Relaxed surfaces of Ba3Nb2O8 (R-3m)

Miller indices refer to the conventional cell with roughly a = 6.0 Å, c = 21.3 Å. A slab's termination, or an adsorbate's site, needn't be the most stable one. Unless it was free, the lattice is the bulk crystal's, which may come from another functional.

A (01-15) slab (9 Ba, 6 Nb and 24 O atoms), relaxed in r2SCAN with the first 13 atoms held:
39
Lattice="6.0604 0 0 3.0302 11.2803 0 0 0 25.0929" pbc="T T F"
O 3.03 0.242 9.981
O 4.548 8.307 10.192
O 7.572 8.307 10.192
O 3.03 3.146 10.783
Nb 6.06 8.02 11.222
Ba 6.06 3.592 11.325
Ba 3.03 5.83 11.303
Ba 3.03 10.351 11.314
Nb 3.03 1.401 11.406
O 6.06 6.276 11.845
O 1.518 1.115 12.436
O 4.542 1.115 12.436
O 6.06 9.18 12.647
O 5.473 4.409 6.798
O 4.612 0.967 6.955
O 1.69 1.171 7.185
O 5.782 7.407 7.42
Ba 6.096 10.236 7.83
Nb 6.128 0.816 7.962
Ba 3.37 3.132 7.964
Nb 6.022 5.635 7.996
Ba 3.127 7.652 8.159
O 3.155 10.265 8.395
O 1.736 5.367 8.596
O 4.779 5.31 9.349
O 5.836 1.844 9.481
O 3.246 7.586 13.137
O 4.313 4.113 13.276
O 1.295 4.054 14.026
O 2.901 10.438 14.24
Ba 5.963 1.769 14.467
Nb 3.069 3.785 14.629
Ba 5.723 6.286 14.661
Nb 2.961 8.605 14.663
Ba 6.024 10.464 14.797
O 3.307 2.013 15.206
O 7.401 8.245 15.443
O 4.478 8.448 15.666
O 3.618 5.011 15.827

A (01-15) slab with H2O added as an adsorbate (9 Ba, 2 H, 6 Nb and 25 O atoms), relaxed in r2SCAN with the first 13 atoms held:
42
Lattice="6.0604 0 0 3.0302 11.2803 0 0 0 25.0929" pbc="T T F"
O 5.473 4.409 6.782
O 4.612 0.967 6.939
O 1.69 1.171 7.169
O 5.782 7.407 7.404
Ba 6.096 10.236 7.814
Nb 6.128 0.816 7.946
Ba 3.37 3.132 7.948
Nb 6.022 5.635 7.98
Ba 3.127 7.652 8.143
O 3.155 10.265 8.379
O 1.736 5.367 8.58
O 4.779 5.31 9.333
O 5.836 1.844 9.465
O 3.044 0.149 10.025
O 7.426 8.317 10
O 4.361 8.174 10.39
O 2.785 3.123 10.671
Nb 6.039 8.025 11.187
Ba 2.863 10.413 11.222
Ba 6.041 3.582 11.314
Ba 3.009 5.85 11.331
Nb 2.999 1.41 11.366
O 6.343 6.34 11.943
O 4.59 1.283 12.306
O 6.26 9.354 12.428
O 1.542 1.079 12.467
O 4.221 4.214 13.198
O 3.536 7.407 13.357
O 2.795 10.338 13.98
O 1.268 4.003 14.164
Ba 6.041 1.668 14.539
Nb 3.091 3.772 14.619
Nb 2.949 8.6 14.65
Ba 6.067 10.561 14.613
Ba 5.712 6.231 14.671
O 3.418 1.994 15.121
O 7.34 8.244 15.319
O 3.695 4.929 15.861
O 4.33 8.762 15.863
H 4.034 10.219 16.557
O 3.998 11.224 16.657
H 1.228 0.154 17.557

A (01-15) slab with H2O added as an adsorbate (9 Ba, 2 H, 6 Nb and 25 O atoms), relaxed in r2SCAN with the first 13 atoms held:
42
Lattice="6.0604 0 0 3.0302 11.2803 0 0 0 25.0929" pbc="T T F"
O 5.473 4.409 6.782
O 4.612 0.967 6.939
O 1.69 1.171 7.169
O 5.782 7.407 7.404
Ba 6.096 10.236 7.814
Nb 6.128 0.816 7.946
Ba 3.37 3.132 7.948
Nb 6.022 5.635 7.98
Ba 3.127 7.652 8.143
O 3.155 10.265 8.379
O 1.736 5.367 8.58
O 4.779 5.31 9.333
O 5.836 1.844 9.465
O 2.889 0.097 10.057
O 7.534 8.329 10.101
O 4.46 8.187 10.31
O 2.816 3.093 10.657
Nb 6.08 8.033 11.209
Ba 6.066 3.582 11.294
Ba 3.018 5.851 11.284
Ba 3.064 10.366 11.289
Nb 3.018 1.384 11.371
O 6.326 6.324 11.922
O 4.638 1.238 12.261
O 1.588 1.122 12.517
O 6.147 9.311 12.524
O 4.246 4.197 13.197
O 3.408 7.499 13.191
O 1.277 4.024 14.086
O 2.88 10.366 14.124
Ba 5.984 1.707 14.482
Nb 3.076 3.864 14.601
Ba 5.75 6.292 14.644
Nb 2.998 8.567 14.647
Ba 6.039 10.41 14.794
O 3.447 2.12 15.271
O 7.417 8.208 15.397
O 4.497 8.487 15.689
O 3.573 5.128 15.771
H 2.443 1.57 16.263
O 1.654 1.022 16.635
H 1.696 1.032 17.594

A (01-15) slab with H2O added as an adsorbate (9 Ba, 2 H, 6 Nb and 25 O atoms), relaxed in r2SCAN with the first 13 atoms held:
42
Lattice="6.0604 0 0 3.0302 11.2803 0 0 0 25.0929" pbc="T T F"
O 5.473 4.409 6.782
O 4.612 0.967 6.939
O 1.69 1.171 7.169
O 5.782 7.407 7.404
Ba 6.096 10.236 7.814
Nb 6.128 0.816 7.946
Ba 3.37 3.132 7.948
Nb 6.022 5.635 7.98
Ba 3.127 7.652 8.143
O 3.155 10.265 8.379
O 1.736 5.367 8.58
O 4.779 5.31 9.333
O 5.836 1.844 9.465
O 2.962 0.098 10.053
O 7.51 8.315 10.075
O 4.44 8.199 10.329
O 2.807 3.095 10.66
Nb 6.072 8.033 11.206
Ba 6.062 3.582 11.295
Ba 3.014 5.853 11.286
Ba 2.973 10.363 11.289
Nb 3.009 1.384 11.372
O 6.323 6.326 11.919
O 4.616 1.253 12.285
O 1.563 1.103 12.495
O 6.224 9.311 12.516
O 4.25 4.215 13.199
O 3.426 7.507 13.192
O 1.282 4.029 14.079
O 2.883 10.372 14.134
Ba 5.998 1.708 14.485
Nb 3.08 3.872 14.6
Ba 5.752 6.296 14.642
Nb 3.003 8.571 14.649
Ba 6.043 10.411 14.783
O 3.452 2.127 15.265
O 7.421 8.209 15.396
O 4.499 8.489 15.693
O 3.573 5.135 15.773
H 2.457 1.568 16.252
O 1.676 1.015 16.63
H 1.717 1.038 17.588

A (01-15) slab with H2O added as an adsorbate (9 Ba, 2 H, 6 Nb and 25 O atoms), relaxed in r2SCAN with the first 13 atoms held:
42
Lattice="6.0604 0 0 3.0302 11.2803 0 0 0 25.0929" pbc="T T F"
O 5.473 4.409 6.782
O 4.612 0.967 6.939
O 1.69 1.171 7.169
O 5.782 7.407 7.404
Ba 6.096 10.236 7.814
Nb 6.128 0.816 7.946
Ba 3.37 3.132 7.948
Nb 6.022 5.635 7.98
Ba 3.127 7.652 8.143
O 3.155 10.265 8.379
O 1.736 5.367 8.58
O 4.779 5.31 9.333
O 5.836 1.844 9.465
O 3.057 0.134 10.018
O 7.47 8.301 10.034
O 4.415 8.224 10.36
O 2.84 3.122 10.67
Nb 6.063 8.054 11.205
Ba 6.078 3.613 11.258
Ba 3.018 5.847 11.345
Ba 2.882 10.39 11.268
Nb 3.001 1.395 11.357
O 6.315 6.357 11.935
O 4.568 1.237 12.332
O 1.495 1.099 12.392
O 6.333 9.369 12.471
O 3.513 7.522 13.222
O 4.374 4.133 13.29
O 1.372 4.09 13.794
O 2.954 10.423 14.202
Ba 6.018 1.803 14.436
Nb 3.049 3.751 14.545
Ba 5.786 6.241 14.668
Nb 3.053 8.597 14.665
Ba 6.08 10.456 14.711
O 3.179 1.965 15.073
O 7.459 8.2 15.361
O 4.526 8.484 15.735
O 3.52 4.884 15.897
O 5.773 3.816 16.573
H 4.835 4.187 16.556
H 6.116 3.935 17.461

A (01-15) slab (9 Ba, 6 Nb and 24 O atoms), relaxed in r2SCAN with the first 13 atoms held:
39
Lattice="6.0604 0 0 3.0302 11.2803 0 0 0 25.0929" pbc="T T F"
O 5.473 4.409 6.782
O 4.612 0.967 6.939
O 1.69 1.171 7.169
O 5.782 7.407 7.404
Ba 6.096 10.236 7.814
Nb 6.128 0.816 7.946
Ba 3.37 3.132 7.948
Nb 6.022 5.635 7.98
Ba 3.127 7.652 8.143
O 3.155 10.265 8.379
O 1.736 5.367 8.58
O 4.779 5.31 9.333
O 5.836 1.844 9.465
O 2.994 0.123 10.028
O 7.5 8.291 10.066
O 4.443 8.21 10.35
O 2.806 3.107 10.65
Nb 6.078 8.041 11.221
Ba 6.06 3.599 11.277
Ba 3.025 5.854 11.322
Ba 2.934 10.374 11.27
Nb 3.004 1.395 11.357
O 6.325 6.339 11.95
O 4.61 1.25 12.275
O 1.529 1.108 12.442
O 6.304 9.364 12.483
O 4.233 4.149 13.196
O 3.488 7.529 13.208
O 1.264 4.017 14.107
O 2.923 10.411 14.177
Ba 5.975 1.737 14.43
Nb 3.066 3.742 14.6
Ba 5.718 6.238 14.697
Nb 3.015 8.59 14.656
Ba 6.049 10.439 14.739
O 3.334 1.952 15.113
O 7.42 8.202 15.354
O 4.484 8.494 15.732
O 3.669 4.901 15.836
